Relaxed structures from a DFT study of Co on Ga's site in GaAl7N8 (Cm)

They can include metastable forms and reference structures, such as a clean host or a free molecule. Learned potentials proposed many of the starting structures, and made any amorphous part.

A periodic cell (Al28CoGa3N32, atomic moments summing to 3.6 μB), relaxed in r2SCAN:
64
Lattice="-5.0094 -6.2314 -5.3961 5.0094 -6.2314 5.3961 -5.0098 -6.2314 5.3975" pbc="T T T"
Al -5.01 -7.788 -2.682
N -4.383 -9.349 -1.834
Al -2.488 -9.345 -1.803
N -4.414 -6.226 -1.803
Al -2.51 -6.229 -1.807
Al -2.483 -3.115 -1.806
N -6.903 -12.463 0.003
Al -4.995 -12.461 0
N -6.963 -9.344 -0.003
Ga -5.008 -9.345 0.003
N -1.902 -9.347 0
Al -5 -6.228 0
N -1.955 -6.231 -0.005
N -1.901 -3.119 -0.001
Al -7.499 -10.909 0.902
N -4.383 -10.934 0.919
Al -2.485 -10.905 0.908
N 0.627 -10.86 0.901
N -4.392 -7.752 0.924
Al -2.498 -7.791 0.903
N 0.62 -7.814 0.918
Al -2.501 -4.673 0.903
N 0.616 -4.645 0.921
N 0.59 -1.602 0.928
N -6.914 -14.015 2.694
Al -5.009 -14.014 2.697
N -1.898 -14.025 2.704
N -6.901 -10.908 2.699
Al -4.998 -10.905 2.697
N -1.888 -10.898 2.703
Al 0.01 -10.904 2.688
Al -4.998 -7.777 2.708
N -1.89 -7.792 2.698
Al 0.011 -7.788 2.698
N -1.894 -4.667 2.699
Al 0.008 -4.672 2.701
N -4.417 -15.571 3.591
Al -2.512 -15.579 3.592
N -4.382 -12.461 3.555
Al -2.485 -12.459 3.594
N -4.412 -9.344 3.589
Al -2.507 -9.344 3.589
N 0.631 -9.347 3.551
N -4.369 -6.208 3.553
Al -2.474 -6.231 3.596
N 0.604 -6.231 3.595
Al 2.513 -6.236 3.593
Al -5.006 -15.567 5.39
Ga -5.013 -12.461 5.391
N -1.899 -12.459 5.397
Al -5.006 -9.357 5.386
N -1.962 -9.342 5.395
Ga -0.006 -9.344 5.387
Co -5.003 -6.234 5.396
N 3.056 -6.245 5.403
Al -2.496 -14.015 6.301
Al -2.5 -10.906 6.302
N 0.614 -10.93 6.31
Al -2.514 -7.779 6.295
N 0.612 -7.76 6.315
Al 2.507 -7.804 6.306
N -1.888 -14.017 8.095
N -1.899 -10.908 8.099
Al 0 -10.895 8.09

A periodic cell (Al28CoGa3N32, charge +2), relaxed in r2SCAN:
64
Lattice="-5.0094 -6.2314 -5.3961 5.0094 -6.2314 5.3961 -5.0098 -6.2314 5.3975" pbc="T T T"
Al -5.037 -7.775 -2.66
N -4.397 -9.341 -1.857
Al -2.503 -9.346 -1.813
N -4.42 -6.241 -1.792
Al -2.513 -6.242 -1.804
Al -2.503 -3.136 -1.814
N -6.978 -9.366 0
Ga -5.012 -9.353 -0.005
N -1.913 -9.346 -0.007
N -1.959 -6.24 -0.006
Ga -0.014 -6.24 -0.007
N -1.913 -3.137 -0.008
N -4.37 -10.952 0.902
N 0.566 -10.984 0.852
Al -7.469 -10.935 0.889
Al -2.488 -10.869 0.923
N -4.405 -7.759 0.943
Al -2.509 -7.788 0.906
N 0.605 -7.849 0.922
Al -2.509 -4.694 0.907
N 0.605 -4.63 0.922
N 0.568 -1.498 0.853
N -6.921 -14.024 2.682
Al -5.006 -14.016 2.687
N -1.904 -14.033 2.703
N -6.922 -10.923 2.682
Al -5.008 -10.93 2.686
N -1.904 -10.912 2.703
Al -0.027 -10.938 2.736
Al -5.038 -7.846 2.702
N -1.914 -7.794 2.706
Al -0.002 -7.804 2.702
N -1.914 -4.689 2.708
Al -0.002 -4.678 2.701
N 0.613 -9.372 3.539
Al 2.511 -6.241 3.54
N -4.421 -15.577 3.585
Al -2.518 -15.59 3.591
N -4.397 -12.473 3.557
Al -2.507 -12.472 3.602
N -4.421 -9.37 3.585
Al -2.517 -9.356 3.592
Al -2.445 -6.242 3.615
N 0.617 -6.241 3.595
N -4.431 -6.241 3.684
Al -5.038 -15.557 5.351
N -1.916 -12.473 5.4
Al -0.01 -12.473 5.409
Al -5.038 -9.386 5.351
Ga -0.002 -9.36 5.391
N -1.968 -9.347 5.397
Co -5.01 -6.242 5.394
N -1.875 -6.24 5.395
Al 0.023 -6.242 5.386
N 3.189 -6.24 5.393
Al -2.509 -14.031 6.295
N 0.605 -10.955 6.338
Al -2.509 -10.915 6.295
Al -2.457 -7.778 6.285
N 0.64 -7.762 6.3
Al 2.523 -7.845 6.319
N -1.905 -14.035 8.095
N -1.905 -10.91 8.096
Al -0.028 -10.869 8.096

A periodic cell (Al28CoGa3N32, charge +2, atomic moments summing to 1.8 μB), relaxed in r2SCAN:
64
Lattice="-5.0094 -6.2314 -5.3961 5.0094 -6.2314 5.3961 -5.0098 -6.2314 5.3975" pbc="T T T"
Al -5.021 -7.768 -2.642
Al -7.521 -9.354 -1.805
N -4.39 -9.338 -1.847
Al -2.495 -9.341 -1.811
N -4.406 -6.229 -1.784
Al -2.501 -6.229 -1.795
Al -2.492 -3.117 -1.812
N -6.979 -9.364 0.003
Ga -5.006 -9.352 -0.002
N -1.904 -9.343 -0.006
Al -5.008 -6.229 0.012
N -1.949 -6.23 0
Ga -0.006 -6.23 -0.005
N -1.902 -3.116 -0.005
N 0.57 -10.965 0.892
Al -7.466 -10.928 0.907
N -4.362 -10.947 0.911
Al -2.478 -10.861 0.933
N -4.397 -7.757 0.924
Al -2.501 -7.781 0.906
N 0.613 -7.839 0.921
Al -2.501 -4.678 0.906
N 0.612 -4.622 0.922
N 0.563 -1.498 0.899
N -6.913 -14.012 2.692
Al -5 -14.005 2.696
N -1.894 -14.021 2.71
N -6.909 -10.91 2.693
Al -4.998 -10.916 2.696
N -1.892 -10.901 2.711
Al -0.009 -10.923 2.748
Al -5.027 -7.819 2.68
N -1.903 -7.783 2.704
Al 0.008 -7.791 2.702
N -1.905 -4.677 2.705
Al 0.007 -4.67 2.702
N 0.622 -9.354 3.547
Al 2.525 -6.231 3.534
N -4.415 -15.576 3.586
N -4.384 -12.462 3.562
Al -2.495 -12.46 3.61
N -4.413 -9.345 3.585
Al -2.51 -9.337 3.591
N -4.427 -6.225 3.615
Al -2.453 -6.231 3.603
N 0.626 -6.23 3.598
Al -5.029 -15.556 5.358
N -1.905 -12.46 5.405
Al -5.027 -9.368 5.356
N -1.97 -9.327 5.399
Ga 0.002 -9.339 5.391
Co -4.987 -6.233 5.377
N -1.884 -6.23 5.395
Al 0.021 -6.229 5.386
N 3.193 -6.23 5.374
Al -2.503 -14.021 6.294
Al -2.504 -10.901 6.295
N 0.613 -10.931 6.318
Al -2.461 -7.763 6.302
Al 2.528 -7.831 6.328
N 0.645 -7.744 6.306
N -1.897 -14.025 8.087
N -1.9 -10.897 8.088
Al -0.021 -10.869 8.074

A periodic cell (Al28CoGa3N32, charge +2, atomic moments summing to 3.6 μB), relaxed in r2SCAN:
64
Lattice="-5.0094 -6.2314 -5.3961 5.0094 -6.2314 5.3961 -5.0098 -6.2314 5.3975" pbc="T T T"
Al -5.017 -7.778 -2.661
N -4.387 -9.34 -1.844
Al -2.49 -9.34 -1.808
N -4.408 -6.23 -1.8
Al -2.505 -6.23 -1.801
Al -2.49 -3.119 -1.808
N -1.853 -12.461 0.005
N -6.975 -9.357 0.003
Ga -5.005 -9.345 -0.004
N -1.899 -9.334 -0.005
Al -5.006 -6.23 0.005
N -1.95 -6.23 -0.005
Ga -0.003 -6.23 -0.002
N -1.899 -3.125 -0.004
Al -7.477 -10.918 0.898
N -4.368 -10.942 0.909
N 0.566 -10.915 0.886
Al -2.482 -10.846 0.933
N -4.396 -7.756 0.926
Al -2.501 -7.778 0.903
N 0.617 -7.824 0.925
Al -2.5 -4.682 0.903
N 0.617 -4.636 0.925
N 0.566 -1.545 0.886
N -6.915 -14.013 2.685
Al -4.998 -14.007 2.694
N -1.893 -14.024 2.707
N -6.915 -10.909 2.686
Al -4.998 -10.916 2.694
N -1.893 -10.898 2.707
Al -0.008 -10.913 2.735
Al -5.016 -7.824 2.69
N -1.906 -7.782 2.706
Al 0.01 -7.791 2.7
N -1.906 -4.677 2.706
Al 0.01 -4.668 2.7
Al 2.516 -6.23 3.53
N -4.412 -15.568 3.589
Al -2.508 -15.58 3.593
N -4.388 -12.461 3.559
Al -2.493 -12.461 3.603
N -4.412 -9.354 3.59
N 0.622 -9.35 3.552
Al -2.508 -9.342 3.593
N -4.426 -6.23 3.613
Al -2.455 -6.229 3.604
N 0.62 -6.229 3.603
Al -5.016 -15.542 5.369
N -1.901 -12.461 5.399
Al -5.016 -9.38 5.369
N -1.965 -9.334 5.399
Ga 0.005 -9.346 5.392
N -1.891 -6.23 5.396
Al 0.017 -6.229 5.391
Co 5.005 -6.23 5.394
Al -2.499 -14.014 6.295
Al -2.499 -10.909 6.295
N 0.613 -10.935 6.322
Al -2.468 -7.773 6.293
Al 2.527 -7.845 6.329
N 0.641 -7.748 6.304
N -1.893 -14.022 8.095
N -1.893 -10.9 8.095
Al -0.007 -10.868 8.086

A periodic cell (Al28CoGa3N32, charge -2, atomic moments summing to 1.9 μB), relaxed in r2SCAN:
64
Lattice="-5.0094 -6.2314 -5.3961 5.0094 -6.2314 5.3961 -5.0098 -6.2314 5.3975" pbc="T T T"
Al -4.997 -7.78 -2.724
N -4.38 -9.351 -1.825
Al -2.489 -9.348 -1.799
N -4.411 -6.23 -1.789
Al -2.513 -6.229 -1.803
Al -2.488 -3.111 -1.799
N -6.881 -12.461 0.003
Al -4.956 -12.462 0.004
Ga -5.013 -9.353 -0.001
N -6.959 -9.343 -0.006
N -1.901 -9.343 0.004
Al -4.995 -6.23 0.006
N -1.959 -6.229 0.002
N -1.901 -3.117 0.004
Al -7.53 -10.913 0.909
N -4.403 -10.919 0.94
Al -2.483 -10.924 0.895
N -4.395 -7.767 0.906
Al -2.503 -7.797 0.907
N 0.614 -7.807 0.907
Al -2.505 -4.663 0.908
N 0.614 -4.653 0.908
N 0.661 -10.785 0.984
N 0.658 -1.672 0.982
N -6.893 -14.013 2.717
Al -5.001 -14.023 2.708
N -1.897 -14.026 2.709
N -6.892 -10.909 2.717
Al -5 -10.899 2.708
N -1.896 -10.896 2.708
Al 0.013 -10.911 2.673
Al -4.999 -7.771 2.707
N -1.882 -7.803 2.694
Al 0.013 -7.798 2.691
N -1.882 -4.656 2.694
Al 0.013 -4.663 2.692
N -4.326 -6.23 3.425
N -4.41 -15.577 3.596
Al -2.508 -15.578 3.593
N -4.376 -12.461 3.558
Al -2.479 -12.461 3.587
N -4.409 -9.345 3.596
Al -2.507 -9.344 3.592
N 0.63 -9.34 3.573
Al -2.486 -6.23 3.594
N 0.581 -6.23 3.568
Al 2.509 -6.23 3.611
Al -4.995 -15.616 5.409
Ga -5.013 -12.462 5.392
N -1.898 -12.461 5.398
Al -4.995 -9.309 5.41
N -1.951 -9.347 5.391
Ga -0.004 -9.338 5.396
N 2.878 -6.231 5.392
Al -2.505 -14.022 6.297
Al -2.505 -10.9 6.298
N 0.613 -10.923 6.303
Al -2.522 -7.777 6.304
N 0.606 -7.773 6.336
Al 2.525 -7.768 6.292
N -1.9 -14.019 8.085
N -1.901 -10.904 8.086
Al 0.009 -10.92 8.106
Co -0.023 -12.459 10.697

A periodic cell (Al28CoGa3N32, charge -4), relaxed in r2SCAN:
64
Lattice="-5.0094 -6.2314 -5.3961 5.0094 -6.2314 5.3961 -5.0098 -6.2314 5.3975" pbc="T T T"
Al -4.996 -7.784 -2.725
Al -7.518 -9.382 -1.82
N -4.391 -9.336 -1.806
Al -2.51 -9.345 -1.809
N -4.431 -6.241 -1.758
Al -2.532 -6.242 -1.792
Al -2.51 -3.137 -1.809
N -6.784 -12.472 0.026
Al -0.025 -9.483 -0.027
N -6.971 -9.378 -0.031
Ga -5.03 -9.33 0.029
N -1.945 -9.328 0.006
N -1.99 -6.24 0.013
Ga -0.03 -6.239 -0.013
N -1.947 -3.154 0.006
N -2.274 -12.47 0.092
Al -7.544 -10.953 0.887
Al -2.5 -10.9 0.912
Al -2.542 -7.794 0.944
N 0.581 -7.847 0.852
Al -2.542 -4.688 0.945
N 0.581 -4.629 0.851
N -4.414 -10.895 0.952
N 0.653 -10.841 0.981
N -4.438 -7.763 0.982
N 0.656 -1.637 0.981
N -6.907 -14.008 2.716
Al -5.016 -14.048 2.707
N -1.893 -14.044 2.715
N -6.909 -10.938 2.716
Al -5.017 -10.9 2.707
N -1.894 -10.902 2.715
Al 0.012 -10.928 2.672
N -1.797 -7.837 2.675
Al 0.086 -7.819 2.672
Al 0.084 -4.663 2.67
N -1.799 -4.646 2.677
Al -5.073 -7.687 2.919
N -4.05 -6.242 3.414
N -4.391 -12.474 3.543
N 0.632 -6.241 3.546
N -4.402 -15.575 3.586
Al -2.492 -12.473 3.57
N -4.399 -9.374 3.581
N 0.619 -9.377 3.593
Al -2.508 -9.332 3.575
Al -2.298 -6.242 3.601
Al 2.686 -6.242 3.633
N -1.93 -12.472 5.381
Ga -0.02 -9.385 5.428
N -1.961 -9.335 5.365
Al -5.036 -9.22 5.363
Al 0.172 -6.241 5.398
Al -0.013 -12.473 5.455
Al -2.546 -14.06 6.254
Al -2.547 -10.883 6.254
Al -2.532 -7.761 6.283
N 0.596 -7.819 6.349
Al 2.511 -7.811 6.307
N 0.572 -10.953 6.379
N -1.995 -14.098 8.011
N -1.994 -10.848 8.013
Al -0.064 -11.03 8.313
Co -0.341 -12.487 10.294

A periodic cell (Al28CoGa3N32, charge -3, atomic moments summing to 1.3 μB), relaxed in r2SCAN:
64
Lattice="-5.0094 -6.2314 -5.3961 5.0094 -6.2314 5.3961 -5.0098 -6.2314 5.3975" pbc="T T T"
Al -4.993 -7.79 -2.714
Al -7.515 -9.367 -1.811
N -4.385 -9.352 -1.815
Al -2.499 -9.355 -1.801
N -4.427 -6.241 -1.761
Al -2.527 -6.242 -1.791
Al -2.499 -3.128 -1.803
N -6.968 -9.37 -0.017
Ga -5.023 -9.346 0.017
N -1.931 -9.34 0.008
Al -5.012 -6.242 0.048
N -1.979 -6.242 0.014
Ga -0.019 -6.238 -0.005
N -1.934 -3.145 0.007
N -2.193 -12.472 0.067
Al -7.549 -10.941 0.898
N -4.413 -10.919 0.943
Al -2.5 -10.908 0.911
Al -2.53 -7.803 0.931
N 0.591 -7.843 0.874
Al -2.53 -4.682 0.93
N 0.591 -4.632 0.873
N 0.645 -10.847 0.979
N -4.426 -7.778 0.957
N 0.646 -1.63 0.983
N -6.906 -14.015 2.718
Al -5.012 -14.034 2.706
N -1.892 -14.037 2.714
N -6.906 -10.932 2.717
Al -5.013 -10.913 2.705
N -1.891 -10.909 2.715
Al 0.017 -10.924 2.679
N -1.838 -7.826 2.689
Al 0.05 -7.812 2.676
N -1.837 -4.656 2.687
Al 0.05 -4.669 2.676
Al -5.041 -7.755 2.836
N -4.17 -6.238 3.364
N -4.398 -15.563 3.586
N -4.387 -12.473 3.553
Al -2.488 -12.473 3.585
N -4.394 -9.386 3.583
N 0.624 -9.361 3.58
Al -2.504 -9.349 3.587
Al -2.392 -6.24 3.59
N 0.612 -6.24 3.559
Al 2.604 -6.245 3.637
Al -5.021 -15.697 5.38
N -1.918 -12.471 5.393
Ga -0.014 -9.364 5.411
N -1.959 -9.342 5.382
Al -5.024 -9.237 5.374
N -1.834 -6.241 5.405
Al 0.093 -6.24 5.394
Al -2.533 -14.048 6.273
Al -2.532 -10.896 6.276
N 0.583 -10.935 6.348
Al -2.538 -7.771 6.296
N 0.597 -7.793 6.339
Al 2.509 -7.807 6.305
N -1.954 -14.061 8.045
N -1.949 -10.888 8.05
Al -0.027 -10.959 8.22
Co -0.249 -12.492 10.362

A periodic cell (Al28CoGa3N32, charge -1, atomic moments summing to 2.7 μB), relaxed in r2SCAN:
64
Lattice="-5.0094 -6.2314 -5.3961 5.0094 -6.2314 5.3961 -5.0098 -6.2314 5.3975" pbc="T T T"
Al -4.997 -7.794 -2.706
N -4.378 -9.354 -1.83
Al -2.483 -9.348 -1.802
N -4.414 -6.229 -1.801
Al -2.511 -6.229 -1.809
Al -2.483 -3.111 -1.802
N -6.9 -12.461 0.001
Al -4.988 -12.462 0.002
Ga -5.012 -9.351 -0.001
N -6.962 -9.343 -0.006
N -1.897 -9.345 0.001
Al -4.996 -6.23 -0.001
N -1.956 -6.23 -0.005
N -1.897 -3.116 0.001
Al -7.526 -10.909 0.903
N -4.399 -10.928 0.928
Al -2.494 -10.911 0.897
N -4.391 -7.762 0.908
Al -2.499 -7.794 0.903
N 0.619 -7.807 0.916
Al -2.498 -4.666 0.903
N 0.619 -4.653 0.916
N 0.633 -10.821 0.951
N 0.634 -1.639 0.951
N -6.9 -14.015 2.706
Al -5.003 -14.02 2.702
N -1.894 -14.024 2.703
N -6.901 -10.907 2.706
Al -5.003 -10.902 2.702
N -1.894 -10.898 2.703
Al 0.012 -10.896 2.69
Al -4.996 -7.775 2.701
N -1.889 -7.797 2.695
Al 0.009 -7.789 2.697
N -1.889 -4.663 2.696
Al 0.009 -4.67 2.697
N -4.359 -6.23 3.493
N -4.414 -15.577 3.593
Al -2.509 -15.577 3.589
N -4.378 -12.461 3.555
Al -2.48 -12.461 3.591
N -4.413 -9.346 3.593
Al -2.509 -9.345 3.59
N 0.632 -9.336 3.566
Al -2.497 -6.23 3.594
N 0.589 -6.229 3.585
Al 2.505 -6.23 3.601
Al -4.994 -15.586 5.404
Ga -5.011 -12.461 5.391
N -1.896 -12.461 5.397
Al -4.994 -9.337 5.404
N -1.952 -9.347 5.39
Ga -0.002 -9.341 5.395
N 2.971 -6.23 5.392
Co 4.989 -6.23 5.389
Al -2.498 -14.017 6.3
Al -2.498 -10.904 6.3
N 0.618 -10.929 6.304
Al -2.516 -7.782 6.299
N 0.611 -7.763 6.325
Al 2.516 -7.78 6.294
N -1.893 -14.016 8.092
N -1.893 -10.906 8.092
Al 0.014 -10.917 8.096

A periodic cell (Al28CoGa3N32, charge +1, atomic moments summing to 0.9 μB), relaxed in r2SCAN:
64
Lattice="-5.0094 -6.2314 -5.3961 5.0094 -6.2314 5.3961 -5.0098 -6.2314 5.3975" pbc="T T T"
Al -5.021 -7.771 -2.664
N -4.385 -9.338 -1.848
Al -2.49 -9.339 -1.809
N -4.412 -6.23 -1.787
Al -2.507 -6.23 -1.8
Al -2.49 -3.12 -1.809
N -6.975 -9.36 0.003
Ga -5.008 -9.351 -0.004
N -1.902 -9.342 -0.004
Al -5.005 -6.23 0.009
N -1.952 -6.23 -0.002
Ga -0.006 -6.23 -0.003
N -1.902 -3.117 -0.004
Al -7.495 -10.924 0.903
N -4.367 -10.944 0.911
Al -2.472 -10.88 0.92
N 0.573 -10.947 0.913
N -4.396 -7.76 0.92
Al -2.5 -7.786 0.904
N 0.614 -7.835 0.921
Al -2.5 -4.674 0.903
N 0.614 -4.624 0.921
N 0.573 -1.512 0.912
N -6.908 -14.011 2.69
Al -4.997 -14.011 2.695
N -1.899 -14.023 2.712
N -6.908 -10.911 2.69
Al -4.997 -10.912 2.696
N -1.899 -10.899 2.713
Al -0.012 -10.92 2.733
Al -5.019 -7.808 2.686
N -1.899 -7.785 2.702
Al 0.01 -7.79 2.703
N -1.899 -4.674 2.702
Al 0.01 -4.669 2.703
N 0.624 -9.352 3.549
N -4.416 -15.577 3.589
Al -2.512 -15.583 3.593
N -4.386 -12.461 3.561
Al -2.496 -12.461 3.606
N -4.416 -9.345 3.589
Al -2.512 -9.339 3.593
N -4.419 -6.23 3.573
Al -2.477 -6.229 3.593
N 0.627 -6.23 3.6
Al 2.534 -6.23 3.562
Al -5.021 -15.572 5.372
N -1.905 -12.461 5.404
Al -5.021 -9.35 5.372
N -1.966 -9.33 5.4
Ga 0.002 -9.34 5.392
Co -4.973 -6.229 5.369
N -1.894 -6.229 5.39
Al 0.015 -6.23 5.39
N 3.173 -6.229 5.392
Al -2.502 -14.021 6.299
Al -2.502 -10.901 6.299
N 0.614 -10.931 6.316
Al -2.486 -7.766 6.299
Al 2.537 -7.81 6.315
N 0.642 -7.747 6.307
N -1.897 -14.025 8.091
N -1.896 -10.898 8.091
Al -0.009 -10.884 8.082

A periodic cell (Al28CoGa3N32, charge +1, atomic moments summing to 2.7 μB), relaxed in r2SCAN:
64
Lattice="-5.0094 -6.2314 -5.3961 5.0094 -6.2314 5.3961 -5.0098 -6.2314 5.3975" pbc="T T T"
Al -5.008 -7.783 -2.671
N -4.388 -9.347 -1.838
Al -2.492 -9.339 -1.808
N -4.412 -6.228 -1.798
Al -2.507 -6.23 -1.805
Al -2.486 -3.118 -1.808
N -1.864 -12.43 -0.007
N -6.977 -9.359 0.005
Ga -5.009 -9.349 0.001
N -1.907 -9.331 -0.005
Al -5.003 -6.229 0.005
N -1.953 -6.227 -0.007
Ga -0.004 -6.231 -0.005
N -1.893 -3.118 -0.004
Al -7.498 -10.924 0.902
N -4.373 -10.942 0.913
Al -2.481 -10.862 0.922
N 0.568 -10.897 0.899
N -4.397 -7.756 0.924
Al -2.503 -7.779 0.903
N 0.615 -7.823 0.923
Al -2.499 -4.675 0.904
N 0.616 -4.642 0.924
N 0.588 -1.573 0.911
N -6.909 -14.013 2.687
Al -4.998 -14.01 2.693
N -1.892 -14.023 2.707
N -6.91 -10.909 2.69
Al -4.999 -10.913 2.694
N -1.895 -10.898 2.709
Al -0.008 -10.91 2.724
Al -5.012 -7.807 2.695
N -1.899 -7.788 2.702
Al 0.009 -7.789 2.701
N -1.905 -4.678 2.706
Al 0.008 -4.673 2.702
N 0.628 -9.35 3.55
N -4.417 -15.572 3.589
Al -2.512 -15.583 3.593
N -4.385 -12.463 3.557
Al -2.491 -12.46 3.602
N -4.413 -9.352 3.588
Al -2.509 -9.342 3.592
N -4.416 -6.227 3.582
Al -2.476 -6.239 3.6
N 0.62 -6.231 3.602
Al 2.524 -6.226 3.556
Al -5.025 -15.552 5.376
N -1.901 -12.463 5.4
Al -5.003 -9.368 5.377
N -1.957 -9.338 5.396
Ga 0.005 -9.342 5.39
Co -4.987 -6.236 5.397
N -1.897 -6.236 5.396
Al 0.011 -6.228 5.392
Al -2.502 -14.018 6.298
Al -2.5 -10.906 6.297
N 0.616 -10.932 6.317
Al -2.491 -7.783 6.296
Al 2.54 -7.816 6.316
N 0.647 -7.746 6.304
N -1.893 -14.021 8.094
N -1.899 -10.897 8.091
Al -0.011 -10.884 8.087

A periodic cell (Al28CoGa3N32, charge +1, atomic moments summing to 4.4 μB), relaxed in r2SCAN:
64
Lattice="-5.0094 -6.2314 -5.3961 5.0094 -6.2314 5.3961 -5.0098 -6.2314 5.3975" pbc="T T T"
Al -5.012 -7.781 -2.676
N -4.384 -9.343 -1.844
Al -2.489 -9.342 -1.807
N -4.41 -6.23 -1.801
Al -2.506 -6.23 -1.804
Al -2.488 -3.117 -1.805
N -6.9 -12.46 0.001
N -6.968 -9.349 -0.001
Ga -5.009 -9.345 -0.003
N -1.9 -9.343 -0.002
Al -5.004 -6.229 0.004
N -1.952 -6.23 -0.005
N -1.899 -3.118 -0.001
Al -7.484 -10.912 0.9
N -4.38 -10.937 0.914
Al -2.492 -10.878 0.916
N 0.601 -10.9 0.899
N -4.394 -7.754 0.925
Al -2.5 -7.785 0.903
N 0.616 -7.823 0.924
Al -2.5 -4.676 0.904
N 0.616 -4.636 0.923
N 0.6 -1.56 0.899
N -6.909 -14.014 2.693
Al -5.002 -14.011 2.696
N -1.892 -14.023 2.701
N -6.909 -10.908 2.694
Al -5.001 -10.912 2.695
N -1.893 -10.9 2.7
Al -0.003 -10.91 2.72
Al -5.014 -7.809 2.696
N -1.901 -7.787 2.702
Al 0.006 -7.79 2.702
N -1.902 -4.67 2.703
Al 0.005 -4.67 2.701
N -4.413 -15.572 3.592
Al -2.51 -15.577 3.592
N -4.384 -12.461 3.558
Al -2.49 -12.461 3.597
N -4.412 -9.35 3.591
Al -2.508 -9.344 3.591
N 0.626 -9.349 3.552
N -4.396 -6.229 3.593
Al -2.461 -6.229 3.6
N 0.607 -6.229 3.597
Al 2.505 -6.231 3.563
Al -5.012 -15.557 5.378
Ga -5.013 -12.461 5.393
N -1.901 -12.46 5.397
Al -5.012 -9.365 5.377
N -1.96 -9.341 5.395
Ga 0 -9.346 5.392
Co -5.008 -6.229 5.393
Al 0.016 -6.23 5.394
N 3.105 -6.231 5.393
Al -2.499 -14.015 6.298
Al -2.499 -10.906 6.298
N 0.615 -10.937 6.322
Al -2.476 -7.778 6.295
N 0.628 -7.755 6.31
Al 2.515 -7.816 6.312
N -1.894 -14.018 8.097
N -1.895 -10.905 8.097
Al -0.006 -10.881 8.092

A periodic cell (Al28CoGa3N32, charge -2, atomic moments summing to 2 μB), relaxed in r2SCAN:
64
Lattice="-5.0094 -6.2314 -5.3961 5.0094 -6.2314 5.3961 -5.0098 -6.2314 5.3975" pbc="T T T"
Al -5.019 -7.796 -2.717
N -4.406 -9.364 -1.829
Al -2.515 -9.361 -1.796
N -4.441 -6.244 -1.774
Al -2.54 -6.241 -1.793
Al -2.508 -3.125 -1.785
N -6.904 -12.471 0.009
N -6.975 -9.357 0
Ga -5.031 -9.366 0
N -1.937 -9.352 0.007
Al -0.019 -9.442 0
Ga -0.03 -6.252 0.003
N -1.987 -6.241 0.012
N -1.927 -3.133 0.017
Al -0.009 -3.095 0.02
Al -7.541 -10.922 0.918
N -4.425 -10.934 0.942
Al -2.505 -10.935 0.896
N -4.417 -7.784 0.91
Al -2.524 -7.81 0.913
N 0.586 -7.835 0.907
Al -2.539 -4.678 0.924
N 0.589 -4.666 0.91
N 0.654 -10.797 1.024
N 0.603 -1.645 0.96
N -6.929 -14.022 2.716
Al -5.031 -14.033 2.714
N -1.916 -14.037 2.715
N -6.914 -10.922 2.728
Al -5.023 -10.917 2.713
N -1.917 -10.912 2.715
Al -0.007 -10.91 2.709
Al -5.018 -7.798 2.702
N -1.898 -7.821 2.698
Al -0.006 -7.815 2.693
N -1.9 -4.67 2.704
Al -0.007 -4.683 2.695
N -4.327 -6.276 3.423
N -4.423 -15.574 3.594
Al -2.529 -15.59 3.599
N -4.401 -12.475 3.565
Al -2.503 -12.477 3.597
N -4.435 -9.365 3.601
Al -2.532 -9.357 3.596
N 0.609 -9.348 3.595
Al -2.499 -6.248 3.598
N 0.561 -6.247 3.575
Al 2.493 -6.239 3.621
N -1.926 -12.476 5.406
Al -0.014 -12.472 5.422
N -1.986 -9.355 5.397
Ga -0.036 -9.356 5.42
N 2.86 -6.257 5.408
Al 0.025 -6.245 5.403
Al -2.534 -14.04 6.304
Al -2.53 -10.914 6.305
N 0.577 -10.938 6.335
Al -2.566 -7.781 6.303
N 0.578 -7.783 6.343
Al 2.488 -7.796 6.307
N -1.919 -14.034 8.096
N -1.938 -10.914 8.089
Al -0.025 -10.949 8.174
Co -0.099 -12.311 10.651
